Relaxed point defects in ZnSnO3 (R3c)

Each is one defect in a periodic cell, named by the atoms that it adds and removes. Nearby atoms may have rearranged, and its site needn't be the most stable one. Unless it was free, the lattice is the bulk crystal's, which may come from another functional.

O in place of one Zn atom (O49Sn16Zn15, charge +2), loosely relaxed in r2SCAN:
80
Lattice="-5.27 -9.1279 0 -10.54 0 0 -5.27 -3.0426 -9.3468" pbc="T T T"
Sn -7.914 -7.632 -9.306
Sn -10.504 -3.071 -9.312
Sn -5.281 -3.036 -9.319
O -11.346 -10.51 -8.397
O -14.244 -9.015 -8.365
O -11.405 -7.719 -8.405
O -8.686 -6.004 -8.375
O -13.912 -5.932 -8.404
O -6.297 -4.536 -8.359
O -16.494 -10.54 -8.345
O -8.947 -9.114 -8.274
O -16.678 -7.762 -8.289
O -11.568 -4.474 -8.312
O -14.039 -3.166 -8.308
O -8.714 -3.201 -8.28
Zn -18.362 -10.653 -7.786
Zn -13.227 -10.583 -7.825
Zn -15.77 -6.11 -7.665
Zn -10.56 -6.062 -7.723
Sn -10.647 -9.063 -7.087
Sn -7.887 -4.657 -7.058
Sn -15.814 -9.142 -6.953
Sn -13.171 -4.552 -6.982
O -14.988 -4.895 -6.146
O -9.922 -10.902 -6.034
O -14.69 -10.625 -6.03
O -17.685 -9.387 -6.036
O -12.357 -9.239 -6.003
O -9.808 -7.556 -6.014
O -15.081 -7.515 -5.979
O -12.116 -6.023 -6.027
O -6.902 -6.038 -5.981
O -9.627 -4.728 -6.009
O -12.441 -2.92 -6.001
O -6.792 -2.783 -6.049
O -5.452 -2.797 -5.529
Zn -7.918 -7.65 -5.363
Zn -10.5 -3.058 -5.36
Zn -13.197 -7.541 -5.319
Sn -10.535 -6.097 -4.657
Sn -13.162 -10.556 -4.581
Sn -5.292 -6.039 -4.618
Sn -13.113 -1.593 -4.564
O -8.67 -9.069 -3.721
O -13.942 -8.955 -3.662
O -6.316 -7.571 -3.703
O -11.58 -7.535 -3.652
O -8.762 -6.293 -3.688
O -14.01 -6.233 -3.68
O -11.259 -4.433 -3.708
O -8.885 -2.981 -3.725
O -11.306 -1.678 -3.683
O -6.056 -4.515 -3.576
O -3.595 -2.993 -3.586
O -6.162 -1.575 -3.555
Zn -15.804 -9.099 -2.991
Zn -10.528 -9.081 -2.962
Zn -13.128 -4.577 -2.979
Zn -7.931 -4.599 -3.049
Sn -5.269 -3.051 -2.369
Sn -13.172 -7.593 -2.284
Sn -7.899 -7.628 -2.34
Sn -10.506 -3.034 -2.318
O -6.875 -9.093 -1.351
O -9.497 -4.521 -1.376
O -12.155 -9.051 -1.274
O -14.974 -7.76 -1.332
O -9.684 -7.806 -1.349
O -12.406 -5.987 -1.296
O -7.194 -6.001 -1.336
O -4.223 -4.517 -1.331
O -12.284 -3.248 -1.33
O -7.047 -3.183 -1.345
O -9.775 -1.394 -1.34
O -4.509 -1.433 -1.316
Zn -5.305 -6.068 -0.815
Zn -2.614 -1.572 -0.785
Zn -10.511 -6.096 -0.678
Zn -7.899 -1.521 -0.682
Sn -7.913 -4.535 -0.024

O in place of one Zn atom (O49Sn16Zn15, charge -2), loosely relaxed in r2SCAN:
80
Lattice="-5.27 -9.1279 0 -10.54 0 0 -5.27 -3.0426 -9.3468" pbc="T T T"
Sn -13.175 -7.621 -9.326
Sn -7.929 -7.616 -9.317
Sn -10.564 -3.079 -9.327
Sn -5.285 -3.044 -9.285
O -11.407 -10.46 -8.56
O -14.225 -9.098 -8.358
O -8.992 -9.086 -8.394
O -13.908 -5.989 -8.369
O -6.329 -4.536 -8.369
O -8.783 -3.266 -8.398
O -16.556 -10.548 -8.338
O -16.679 -7.773 -8.318
O -11.408 -7.759 -8.337
O -8.676 -6.007 -8.32
O -11.593 -4.515 -8.31
O -14.024 -3.201 -8.338
Zn -18.43 -10.638 -7.773
Zn -13.216 -10.719 -7.708
Zn -15.781 -6.078 -7.675
Zn -10.559 -6.097 -7.682
Sn -10.638 -9.192 -7.028
Sn -15.801 -9.133 -6.962
Sn -7.894 -4.584 -6.979
Sn -13.209 -4.554 -6.947
O -10.421 -11.092 -6.176
O -9.079 -10.369 -6.106
O -14.973 -4.868 -6.095
O -7.338 -2.883 -6.134
O -14.813 -10.583 -5.969
O -12.415 -9.224 -6.022
O -9.836 -7.58 -5.997
O -15.088 -7.521 -5.983
O -6.93 -6.059 -5.976
O -12.151 -6.04 -5.988
O -9.699 -4.79 -6.014
O -17.502 -9.291 -5.904
O -12.349 -3.009 -5.934
Zn -7.937 -7.668 -5.372
Zn -10.458 -3.081 -5.356
Zn -13.231 -7.582 -5.343
Sn -10.552 -6.121 -4.655
Sn -5.29 -6.02 -4.674
Sn -7.832 -1.556 -4.688
Sn -13.086 -1.599 -4.574
O -13.903 -9.052 -3.665
O -8.621 -9.06 -3.65
O -14.027 -6.268 -3.67
O -8.776 -6.295 -3.671
O -8.929 -3.01 -3.674
O -11.564 -7.557 -3.628
O -6.279 -7.523 -3.643
O -11.267 -4.491 -3.632
O -6.065 -4.522 -3.584
O -3.57 -2.989 -3.558
O -11.328 -1.691 -3.607
O -6.204 -1.594 -3.51
Zn -15.778 -9.103 -3.038
Zn -10.5 -9.117 -3.021
Zn -13.157 -4.606 -3.003
Zn -7.929 -4.603 -3.023
Sn -5.281 -3.049 -2.408
Sn -13.182 -7.637 -2.313
Sn -7.888 -7.63 -2.313
Sn -10.515 -3.054 -2.284
O -6.866 -9.11 -1.352
O -7.193 -5.975 -1.359
O -12.186 -9.053 -1.253
O -14.968 -7.801 -1.349
O -9.697 -7.797 -1.341
O -12.432 -6 -1.32
O -9.518 -4.538 -1.319
O -4.247 -4.507 -1.342
O -12.299 -3.225 -1.294
O -7.045 -3.226 -1.323
O -9.781 -1.433 -1.291
O -4.538 -1.447 -1.329
Zn -5.287 -6.091 -0.766
Zn -10.547 -6.114 -0.664
Zn -7.898 -1.558 -0.68
Zn -2.654 -1.542 -0.709

O in place of one Zn atom (O49Sn16Zn15, charge +1, atomic moments summing to 0.9 μB), loosely relaxed in r2SCAN:
80
Lattice="-5.27 -9.1279 0 -10.54 0 0 -5.27 -3.0426 -9.3468" pbc="T T T"
Sn -7.917 -7.631 -9.311
Sn -10.504 -3.066 -9.32
Sn -5.274 -3.036 -9.319
O -11.345 -10.52 -8.383
O -14.245 -9.016 -8.362
O -11.404 -7.73 -8.396
O -8.681 -6.006 -8.363
O -13.91 -5.947 -8.401
O -6.298 -4.528 -8.364
O -16.494 -10.548 -8.331
O -8.952 -9.111 -8.279
O -16.692 -7.776 -8.284
O -11.562 -4.479 -8.32
O -14.048 -3.166 -8.303
O -8.715 -3.197 -8.276
Zn -18.371 -10.656 -7.798
Zn -13.226 -10.58 -7.803
Zn -15.774 -6.111 -7.704
Zn -10.558 -6.067 -7.727
Sn -10.643 -9.075 -7.072
Sn -7.879 -4.645 -7.055
Sn -13.176 -4.555 -7.003
Sn -15.818 -9.143 -6.95
O -14.966 -4.908 -6.128
O -9.903 -10.839 -5.98
O -14.684 -10.624 -6.026
O -17.69 -9.389 -6.033
O -12.359 -9.236 -6.004
O -9.805 -7.56 -6.006
O -15.094 -7.533 -5.961
O -12.112 -6.017 -6.034
O -6.908 -6.029 -5.972
O -9.623 -4.724 -6.01
O -12.443 -2.93 -6.005
O -6.791 -2.788 -6.038
O -5.417 -2.839 -5.598
Zn -7.912 -7.647 -5.367
Zn -10.505 -3.054 -5.375
Zn -13.203 -7.541 -5.338
Sn -10.533 -6.093 -4.662
Sn -13.142 -10.558 -4.578
Sn -5.29 -6.046 -4.626
Sn -13.134 -1.598 -4.579
O -8.666 -9.065 -3.718
O -13.948 -8.967 -3.652
O -6.324 -7.567 -3.698
O -11.58 -7.523 -3.654
O -8.765 -6.283 -3.681
O -14.018 -6.237 -3.674
O -11.261 -4.437 -3.706
O -8.892 -2.979 -3.727
O -11.323 -1.679 -3.686
O -6.048 -4.52 -3.578
O -3.587 -2.989 -3.573
O -6.191 -1.573 -3.51
Zn -7.923 -4.587 -3.054
Zn -15.812 -9.102 -3.001
Zn -10.53 -9.077 -2.996
Zn -13.134 -4.583 -2.997
Sn -5.269 -3.039 -2.38
Sn -13.174 -7.593 -2.293
Sn -7.904 -7.624 -2.335
Sn -10.507 -3.037 -2.327
O -6.872 -9.09 -1.351
O -9.502 -4.52 -1.375
O -12.161 -9.023 -1.254
O -14.975 -7.756 -1.328
O -9.679 -7.797 -1.338
O -12.41 -5.987 -1.299
O -7.191 -6.008 -1.325
O -4.226 -4.507 -1.326
O -12.275 -3.242 -1.319
O -7.042 -3.202 -1.347
O -9.774 -1.399 -1.342
O -4.502 -1.435 -1.305
Zn -5.301 -6.061 -0.807
Zn -2.612 -1.569 -0.787
Zn -10.518 -6.093 -0.679
Zn -7.881 -1.523 -0.73
Sn -7.913 -4.537 -0.022

O in place of one Zn atom (O49Sn16Zn15, charge -1, atomic moments summing to 0.9 μB), loosely relaxed in r2SCAN:
80
Lattice="-5.27 -9.1279 0 -10.54 0 0 -5.27 -3.0426 -9.3468" pbc="T T T"
Sn -13.185 -7.617 -9.345
Sn -7.91 -7.597 -9.311
Sn -10.538 -3.06 -9.344
Sn -5.273 -3.037 -9.295
O -16.531 -10.53 -8.369
O -11.304 -10.487 -8.395
O -11.395 -7.698 -8.38
O -13.909 -5.967 -8.416
O -6.321 -4.511 -8.36
O -8.768 -3.235 -8.383
O -14.195 -9.084 -8.328
O -8.933 -9.074 -8.327
O -16.663 -7.763 -8.311
O -8.661 -5.986 -8.323
O -11.597 -4.479 -8.33
O -14.031 -3.166 -8.31
Zn -18.393 -10.638 -7.754
Zn -13.181 -10.701 -7.662
Zn -15.781 -6.066 -7.682
Zn -10.546 -6.028 -7.715
Sn -10.61 -9.051 -7.077
Sn -15.819 -9.136 -6.969
Sn -13.202 -4.576 -6.979
Sn -7.895 -4.568 -6.972
O -14.955 -4.941 -6.127
O -7.336 -2.884 -6.083
O -14.829 -10.572 -5.955
O -9.54 -10.504 -5.952
O -17.659 -9.362 -6.028
O -12.316 -9.273 -6.003
O -9.795 -7.544 -5.991
O -12.143 -6.053 -6.014
O -6.921 -6.05 -5.98
O -9.723 -4.759 -6.031
O -12.442 -2.945 -5.988
O -4.971 -2.568 -6.004
O -15.091 -7.569 -5.945
Zn -7.905 -7.645 -5.355
Zn -10.519 -3.059 -5.365
Zn -13.209 -7.611 -5.343
Sn -10.55 -6.098 -4.658
Sn -5.282 -6.037 -4.667
Sn -7.862 -1.556 -4.652
Sn -13.129 -1.581 -4.572
O -13.899 -9.037 -3.67
O -8.64 -9.041 -3.683
O -6.305 -7.558 -3.682
O -14.028 -6.268 -3.664
O -8.772 -6.271 -3.669
O -11.287 -4.458 -3.672
O -8.946 -3.003 -3.664
O -11.568 -7.543 -3.649
O -6.042 -4.546 -3.571
O -11.345 -1.676 -3.64
O -6.17 -1.612 -3.567
O -3.556 -2.979 -3.542
Zn -15.776 -9.108 -3.03
Zn -10.523 -9.115 -3.028
Zn -13.164 -4.605 -3.002
Zn -7.916 -4.583 -3.042
Sn -5.271 -3.048 -2.413
Sn -13.174 -7.619 -2.314
Sn -7.896 -7.621 -2.322
Sn -10.528 -3.045 -2.296
O -9.7 -7.787 -1.364
O -7.048 -3.23 -1.356
O -12.174 -9.051 -1.278
O -6.866 -9.079 -1.334
O -14.966 -7.778 -1.34
O -12.433 -5.979 -1.325
O -7.172 -6.007 -1.319
O -9.52 -4.539 -1.34
O -4.233 -4.495 -1.321
O -12.288 -3.208 -1.286
O -9.78 -1.408 -1.319
O -4.532 -1.442 -1.33
Zn -5.274 -6.074 -0.797
Zn -10.548 -6.104 -0.676
Zn -7.889 -1.554 -0.722
Zn -2.643 -1.526 -0.691

O in place of one Sn atom (O49Sn15Zn16, charge +2, atomic moments summing to 3.5 μB), loosely relaxed in r2SCAN:
80
Lattice="-5.27 -9.1279 0 -10.54 0 0 -5.27 -3.0426 -9.3468" pbc="T T T"
Sn -7.915 -7.607 -9.322
Sn -10.556 -3.057 -9.337
O -11.457 -10.224 -8.427
O -14.238 -9.076 -8.37
O -8.958 -9.084 -8.351
O -13.901 -5.965 -8.383
O -8.599 -5.924 -8.359
O -5.782 -4.33 -8.37
O -14.225 -3.289 -8.368
O -8.678 -3.265 -8.419
O -5.099 -3.172 -8.36
O -16.591 -10.576 -8.343
O -16.666 -7.782 -8.344
O -11.404 -7.76 -8.341
O -11.619 -4.497 -8.339
Zn -13.23 -10.67 -7.735
Zn -10.529 -6.081 -7.729
Zn -18.456 -10.602 -7.629
Zn -15.712 -6.219 -7.613
Sn -15.825 -9.162 -6.991
Sn -10.54 -9.082 -6.932
Sn -13.14 -4.647 -6.921
Sn -7.998 -4.562 -6.917
O -14.756 -10.635 -6.073
O -9.518 -10.616 -6.054
O -9.758 -7.439 -6.054
O -6.827 -6.008 -6.094
O -12.469 -2.922 -6.058
O -7.134 -2.932 -6.096
O -17.618 -9.304 -6.027
O -15.066 -7.513 -6.032
O -12.121 -6.111 -6.016
O -14.942 -4.752 -6.007
O -9.784 -4.723 -6.037
O -12.33 -9.286 -5.941
Zn -7.888 -7.604 -5.368
Zn -10.582 -3.022 -5.378
Zn -13.199 -7.631 -5.342
Zn -5.273 -3.061 -5.335
Sn -7.92 -10.634 -4.633
Sn -15.798 -6.114 -4.627
Sn -10.555 -6.1 -4.636
Sn -7.936 -1.547 -4.649
O -8.715 -8.986 -3.753
O -8.966 -3.066 -3.773
O -11.57 -7.587 -3.667
O -6.297 -7.601 -3.69
O -13.975 -6.275 -3.744
O -8.734 -6.241 -3.736
O -11.352 -4.456 -3.715
O -6.008 -4.46 -3.712
O -3.671 -2.981 -3.665
O -6.143 -1.725 -3.689
O -11.38 -1.642 -3.671
O -14.02 -9.067 -3.63
Zn -10.555 -9.179 -3.042
Zn -13.223 -4.588 -3.011
Zn -7.885 -4.566 -3.03
Zn -15.832 -9.133 -2.652
Sn -7.952 -7.596 -2.35
Sn -10.561 -3.098 -2.365
Sn -13.153 -7.609 -2.321
Sn -5.283 -3.065 -2.308
O -6.907 -9.055 -1.452
O -9.777 -1.472 -1.47
O -14.949 -7.766 -1.442
O -12.424 -5.955 -1.356
O -7.167 -5.953 -1.407
O -9.522 -4.529 -1.356
O -7.08 -3.213 -1.363
O -4.54 -1.409 -1.364
O -12.191 -9.092 -1.297
O -9.723 -7.778 -1.342
O -4.245 -4.546 -1.343
O -12.309 -3.164 -1.282
Zn -2.623 -1.45 -0.803
Zn -5.282 -6.205 -0.735
Zn -10.553 -6.09 -0.681
Zn -7.984 -1.541 -0.745
Sn -7.904 -4.584 -0.007

O in place of one Sn atom (O49Sn15Zn16, charge -2), loosely relaxed in r2SCAN:
80
Lattice="-5.27 -9.1279 0 -10.54 0 0 -5.27 -3.0426 -9.3468" pbc="T T T"
O -16.578 -10.564 -8.363
O -14.171 -9.089 -8.362
O -16.662 -7.803 -8.387
O -13.923 -5.962 -8.36
O -6.397 -4.653 -8.361
O -11.662 -4.453 -8.362
O -11.221 -10.427 -8.343
O -8.905 -9.05 -8.318
O -11.405 -7.727 -8.318
O -8.708 -6.016 -8.327
O -14.211 -3.163 -8.341
O -8.778 -3.206 -8.342
O -5.096 -3.024 -8.297
Zn -13.09 -10.694 -7.779
Zn -15.813 -6.096 -7.777
Zn -10.581 -6.031 -7.733
Zn -18.435 -10.599 -7.64
Sn -15.787 -9.139 -7.018
Sn -10.516 -9.077 -6.966
Sn -13.199 -4.602 -6.955
Sn -7.915 -4.584 -6.994
O -14.768 -10.6 -6.052
O -15.065 -7.477 -6.081
O -9.732 -4.722 -6.056
O -12.455 -2.936 -6.051
O -9.483 -10.577 -6.009
O -17.579 -9.314 -6.041
O -12.306 -9.283 -5.999
O -9.756 -7.482 -5.993
O -12.13 -6.054 -6.034
O -6.904 -6.029 -5.965
O -14.985 -4.728 -6.02
O -7.16 -2.919 -6.049
Zn -13.204 -7.629 -5.365
Zn -7.866 -7.636 -5.355
Zn -10.553 -3.014 -5.384
Zn -5.282 -3.026 -5.411
Sn -10.529 -6.082 -4.67
Sn -7.926 -1.519 -4.661
Sn -5.276 -6.111 -4.648
Sn -2.621 -1.507 -4.624
O -8.709 -8.987 -3.756
O -13.966 -6.222 -3.792
O -8.935 -3.053 -3.774
O -13.921 -9.012 -3.723
O -6.312 -7.564 -3.707
O -11.544 -7.548 -3.688
O -8.771 -6.212 -3.667
O -11.307 -4.467 -3.713
O -5.999 -4.448 -3.689
O -3.671 -2.985 -3.685
O -11.375 -1.706 -3.723
O -6.121 -1.705 -3.683
Zn -10.552 -9.15 -3.049
Zn -13.184 -4.561 -3.031
Zn -7.87 -4.554 -3.044
Zn -15.812 -9.123 -2.535
Sn -13.154 -7.595 -2.366
Sn -10.537 -3.071 -2.36
Sn -7.93 -7.584 -2.35
Sn -5.254 -3.05 -2.298
O -14.865 -7.725 -1.45
O -12.136 -9.088 -1.359
O -6.956 -9.007 -1.436
O -9.733 -7.758 -1.367
O -7.145 -5.957 -1.353
O -12.41 -5.948 -1.386
O -9.497 -4.53 -1.351
O -12.354 -3.225 -1.378
O -9.787 -1.519 -1.444
O -4.278 -4.56 -1.338
O -7.06 -3.177 -1.347
O -4.468 -1.435 -1.325
Zn -8.032 -1.468 -0.769
Zn -5.275 -6.294 -0.682
Zn -10.553 -6.075 -0.72
Zn -2.414 -1.433 -0.659
Sn -7.888 -4.555 -0.008
Sn -2.665 -4.555 -0.013
Sn -5.262 -0.013 -0.02

O in place of one Sn atom (O49Sn15Zn16, charge -4), loosely relaxed in r2SCAN:
80
Lattice="-5.27 -9.1279 0 -10.54 0 0 -5.27 -3.0426 -9.3468" pbc="T T T"
Sn -13.145 -7.588 -9.335
Sn -7.901 -7.595 -9.331
Zn -12.752 -11.021 -8.753
O -16.525 -10.558 -8.371
O -11.12 -10.218 -8.394
O -14.14 -9.131 -8.416
O -16.623 -7.805 -8.359
O -6.484 -4.801 -8.379
O -5.956 -3.411 -8.386
O -11.438 -7.615 -8.251
O -13.891 -5.964 -8.343
O -8.662 -6.017 -8.294
O -11.489 -4.492 -8.265
O -8.799 -3.253 -8.344
O -8.835 -8.948 -8.217
O -13.848 -3.196 -8.165
Zn -18.444 -10.59 -7.766
Zn -15.733 -6.149 -7.691
Zn -10.5 -6.043 -7.727
Sn -15.698 -9.202 -7.029
Sn -10.556 -9.007 -6.96
Sn -13.1 -4.577 -6.935
Sn -7.97 -4.567 -6.932
Zn -5.187 -2.994 -6.663
O -17.531 -9.393 -6.054
O -15.083 -7.5 -6.058
O -14.98 -4.773 -6.076
O -9.504 -10.548 -6.025
O -9.738 -7.451 -5.959
O -6.921 -6.049 -5.965
O -9.746 -4.719 -5.988
O -14.777 -10.603 -5.943
O -12.236 -9.206 -5.863
O -12.156 -6.057 -5.941
O -7.101 -3.058 -5.92
O -12.38 -3.036 -5.818
Zn -7.826 -7.718 -5.469
Zn -13.242 -7.627 -5.322
Zn -10.508 -2.997 -5.287
Sn -5.298 -6.055 -4.653
Sn -7.841 -1.536 -4.713
Sn -10.551 -6.078 -4.636
Sn -2.672 -1.565 -4.644
O -8.709 -8.989 -3.783
O -13.998 -6.224 -3.761
O -13.904 -9.032 -3.707
O -6.318 -7.576 -3.719
O -8.968 -3.001 -3.749
O -11.526 -7.521 -3.604
O -8.789 -6.15 -3.649
O -11.297 -4.485 -3.617
O -3.634 -2.98 -3.555
O -6.171 -1.658 -3.57
O -11.475 -1.63 -3.574
O -6.04 -4.568 -3.53
Zn -10.553 -9.154 -3.051
Zn -13.19 -4.572 -3.004
Zn -7.912 -4.483 -2.989
Zn -15.855 -9.125 -2.558
Sn -13.173 -7.627 -2.35
Sn -7.962 -7.553 -2.44
Sn -5.305 -3.06 -2.34
Sn -10.541 -3.046 -2.325
O -14.908 -7.737 -1.463
O -9.741 -7.778 -1.383
O -9.874 -1.479 -1.381
O -12.186 -9.08 -1.281
O -7.109 -8.917 -1.307
O -12.427 -5.979 -1.343
O -7.179 -6.013 -1.31
O -9.51 -4.518 -1.335
O -4.285 -4.536 -1.28
O -12.344 -3.241 -1.337
O -7.096 -3.177 -1.337
O -4.505 -1.44 -1.334
Zn -2.562 -1.506 -0.786
Zn -5.25 -6.238 -0.712
Zn -10.538 -6.088 -0.697
Zn -8.222 -1.279 -0.513
Sn -5.291 -0.034 -0.013

O in place of one Sn atom (O49Sn15Zn16, charge +1, atomic moments summing to 0.9 μB), loosely relaxed in r2SCAN:
80
Lattice="-5.27 -9.1279 0 -10.54 0 0 -5.27 -3.0426 -9.3468" pbc="T T T"
Sn -13.174 -7.627 -9.335
Sn -7.919 -7.604 -9.332
Sn -10.558 -3.047 -9.344
O -15.636 -3.308 -8.772
O -16.6 -10.568 -8.35
O -11.344 -10.349 -8.373
O -14.221 -9.092 -8.354
O -8.956 -9.073 -8.358
O -16.666 -7.784 -8.35
O -8.602 -5.914 -8.359
O -11.657 -4.488 -8.363
O -8.691 -3.252 -8.415
O -11.41 -7.732 -8.314
O -13.916 -5.977 -8.341
O -5.84 -4.291 -8.255
O -14.314 -3.265 -8.334
Zn -13.153 -10.67 -7.791
Zn -10.532 -6.07 -7.731
Zn -18.467 -10.587 -7.613
Zn -15.742 -6.195 -7.611
Sn -15.811 -9.165 -6.991
Sn -10.555 -9.085 -6.938
Sn -13.154 -4.655 -6.912
Sn -8.011 -4.541 -6.916
O -14.776 -10.639 -6.055
O -6.828 -5.977 -6.113
O -9.805 -4.718 -6.051
O -12.485 -2.92 -6.077
O -7.146 -2.925 -6.076
O -9.51 -10.61 -6.046
O -17.617 -9.311 -6.044
O -15.081 -7.498 -6.045
O -9.748 -7.451 -6.041
O -12.122 -6.099 -5.998
O -14.932 -4.742 -5.964
O -12.333 -9.28 -5.947
Zn -7.857 -7.592 -5.39
Zn -13.216 -7.628 -5.342
Zn -5.28 -3.052 -5.347
Zn -10.596 -3.011 -5.336
Sn -7.917 -10.626 -4.624
Sn -10.55 -6.1 -4.634
Sn -5.265 -6.107 -4.613
Sn -7.945 -1.526 -4.649
O -8.726 -8.987 -3.752
O -8.954 -3.055 -3.762
O -14.005 -9.031 -3.669
O -11.562 -7.58 -3.665
O -6.344 -7.566 -3.746
O -13.97 -6.254 -3.749
O -8.75 -6.218 -3.712
O -6.018 -4.453 -3.7
O -11.33 -4.442 -3.703
O -3.663 -2.976 -3.653
O -11.38 -1.658 -3.679
O -6.145 -1.726 -3.682
Zn -10.561 -9.179 -3.045
Zn -13.206 -4.576 -3.014
Zn -7.888 -4.56 -3.005
Zn -15.808 -9.165 -2.614
Sn -7.93 -7.597 -2.366
Sn -13.162 -7.603 -2.339
Sn -10.538 -3.083 -2.327
Sn -5.275 -3.077 -2.303
O -6.906 -9.069 -1.481
O -14.957 -7.77 -1.488
O -9.729 -1.511 -1.45
O -12.423 -5.958 -1.362
O -7.152 -5.979 -1.359
O -12.179 -9.079 -1.313
O -9.706 -7.78 -1.341
O -4.258 -4.553 -1.326
O -9.504 -4.55 -1.35
O -12.315 -3.168 -1.286
O -7.07 -3.226 -1.349
O -4.545 -1.42 -1.348
Zn -7.954 -1.544 -0.762
Zn -2.621 -1.447 -0.797
Zn -10.551 -6.096 -0.693
Zn -5.29 -6.269 -0.638

O in place of one Sn atom (O49Sn15Zn16, charge -1, atomic moments summing to 0.9 μB), loosely relaxed in r2SCAN:
80
Lattice="-5.27 -9.1279 0 -10.54 0 0 -5.27 -3.0426 -9.3468" pbc="T T T"
Sn -13.163 -7.607 -9.344
Sn -7.92 -7.593 -9.346
O -5.109 -2.951 -8.633
O -16.567 -10.549 -8.361
O -11.275 -10.408 -8.358
O -14.175 -9.085 -8.353
O -16.657 -7.794 -8.368
O -13.923 -5.929 -8.373
O -6.422 -4.663 -8.353
O -11.679 -4.466 -8.358
O -14.405 -3.027 -8.388
O -8.922 -9.053 -8.324
O -11.41 -7.735 -8.309
O -8.703 -6.01 -8.329
O -8.787 -3.214 -8.332
Zn -15.815 -6.087 -7.771
Zn -13.14 -10.7 -7.73
Zn -10.564 -6.044 -7.727
Zn -18.388 -10.522 -7.592
Sn -15.777 -9.126 -7.004
Sn -10.518 -9.07 -6.951
Sn -7.925 -4.587 -6.972
Sn -13.15 -4.676 -6.91
O -14.76 -10.603 -6.053
O -15.054 -7.461 -6.083
O -14.977 -4.711 -6.062
O -9.749 -4.723 -6.052
O -12.486 -2.933 -6.115
O -7.147 -2.921 -6.051
O -9.492 -10.598 -6.035
O -17.578 -9.321 -6.038
O -12.304 -9.3 -6
O -9.74 -7.481 -5.987
O -12.109 -6.112 -6.011
O -6.9 -6.025 -5.957
Zn -10.562 -3.01 -5.377
Zn -13.205 -7.662 -5.324
Zn -7.853 -7.632 -5.327
Zn -5.28 -3.041 -5.345
Sn -7.918 -1.528 -4.653
Sn -15.812 -6.112 -4.649
Sn -10.517 -6.092 -4.645
Sn -2.626 -1.515 -4.624
O -8.704 -8.995 -3.756
O -13.962 -6.218 -3.797
O -8.925 -3.055 -3.759
O -11.37 -1.734 -3.75
O -13.907 -9.009 -3.724
O -11.534 -7.561 -3.667
O -6.319 -7.563 -3.715
O -8.76 -6.216 -3.651
O -11.306 -4.466 -3.719
O -5.983 -4.442 -3.698
O -3.666 -2.996 -3.694
O -6.115 -1.706 -3.67
Zn -10.536 -9.157 -3.015
Zn -13.174 -4.569 -3.005
Zn -7.86 -4.559 -3.033
Zn -15.803 -9.124 -2.531
Sn -13.148 -7.59 -2.36
Sn -10.539 -3.071 -2.357
Sn -7.921 -7.596 -2.338
Sn -5.238 -3.053 -2.297
O -14.88 -7.705 -1.476
O -6.942 -9.028 -1.441
O -9.728 -7.77 -1.357
O -7.147 -5.96 -1.351
O -12.41 -5.947 -1.374
O -12.35 -3.219 -1.375
O -7.042 -3.215 -1.354
O -9.763 -1.509 -1.446
O -12.162 -9.084 -1.321
O -4.259 -4.55 -1.336
O -9.501 -4.522 -1.336
O -4.488 -1.428 -1.321
Zn -7.977 -1.534 -0.86
Zn -5.272 -6.258 -0.714
Zn -10.547 -6.081 -0.713
Zn -2.446 -1.434 -0.655
Sn -5.272 -0.01 0

O in place of one Sn atom (O49Sn15Zn16, charge -3, atomic moments summing to 0.9 μB), loosely relaxed in r2SCAN:
80
Lattice="-5.27 -9.1279 0 -10.54 0 0 -5.27 -3.0426 -9.3468" pbc="T T T"
Zn -12.989 -10.779 -8.723
O -16.552 -10.568 -8.359
O -14.168 -9.109 -8.405
O -16.643 -7.809 -8.361
O -6.375 -4.65 -8.378
O -5.542 -3.491 -8.36
O -11.218 -10.336 -8.335
O -8.9 -8.982 -8.283
O -11.424 -7.661 -8.291
O -13.919 -5.991 -8.324
O -8.6 -5.971 -8.319
O -11.471 -4.529 -8.275
O -13.811 -3.24 -8.26
O -8.781 -3.228 -8.34
Zn -18.484 -10.611 -7.771
Zn -10.468 -6.084 -7.736
Zn -15.754 -6.19 -7.64
Sn -15.744 -9.206 -7.009
Sn -10.583 -9.046 -6.971
Sn -13.099 -4.592 -6.96
Sn -7.984 -4.547 -6.933
Zn -5.23 -3.008 -6.392
O -17.571 -9.365 -6.054
O -14.966 -4.778 -6.055
O -9.484 -10.55 -6.044
O -15.101 -7.513 -6.043
O -9.749 -7.46 -6.001
O -12.156 -6.068 -5.959
O -6.893 -6.03 -6.008
O -9.746 -4.732 -5.996
O -7.12 -3.027 -5.955
O -14.795 -10.608 -5.949
O -12.255 -9.206 -5.86
O -12.397 -3.014 -5.867
Zn -7.845 -7.681 -5.447
Zn -13.253 -7.618 -5.322
Zn -10.525 -3.018 -5.307
Sn -13.144 -10.648 -4.697
Sn -10.557 -6.09 -4.644
Sn -5.295 -6.068 -4.628
Sn -2.661 -1.555 -4.64
O -8.718 -8.998 -3.76
O -13.993 -6.226 -3.759
O -8.967 -3.012 -3.763
O -13.916 -9.022 -3.696
O -6.324 -7.582 -3.71
O -8.776 -6.187 -3.679
O -11.52 -7.522 -3.601
O -11.3 -4.474 -3.645
O -3.64 -2.982 -3.58
O -6.172 -1.677 -3.601
O -11.476 -1.618 -3.568
O -6.061 -4.562 -3.542
Zn -10.57 -9.166 -3.045
Zn -13.191 -4.567 -3.015
Zn -7.934 -4.51 -3.002
Zn -15.84 -9.118 -2.529
Sn -7.953 -7.57 -2.421
Sn -13.169 -7.618 -2.344
Sn -5.303 -3.061 -2.348
Sn -10.545 -3.044 -2.337
O -14.899 -7.727 -1.445
O -12.421 -5.961 -1.357
O -9.502 -4.524 -1.359
O -9.847 -1.489 -1.396
O -12.149 -9.081 -1.319
O -9.71 -7.762 -1.333
O -7.183 -6.013 -1.284
O -4.294 -4.528 -1.286
O -12.334 -3.217 -1.321
O -7.098 -3.14 -1.326
O -4.505 -1.434 -1.343
O -7.081 -8.879 -1.227
Zn -2.558 -1.473 -0.826
Zn -10.545 -6.08 -0.698
Zn -5.258 -6.268 -0.648
Zn -8.14 -1.353 -0.608
Sn -2.642 -4.56 -0.002
Sn -7.886 -4.525 0
Sn -5.294 -0.04 -0.005
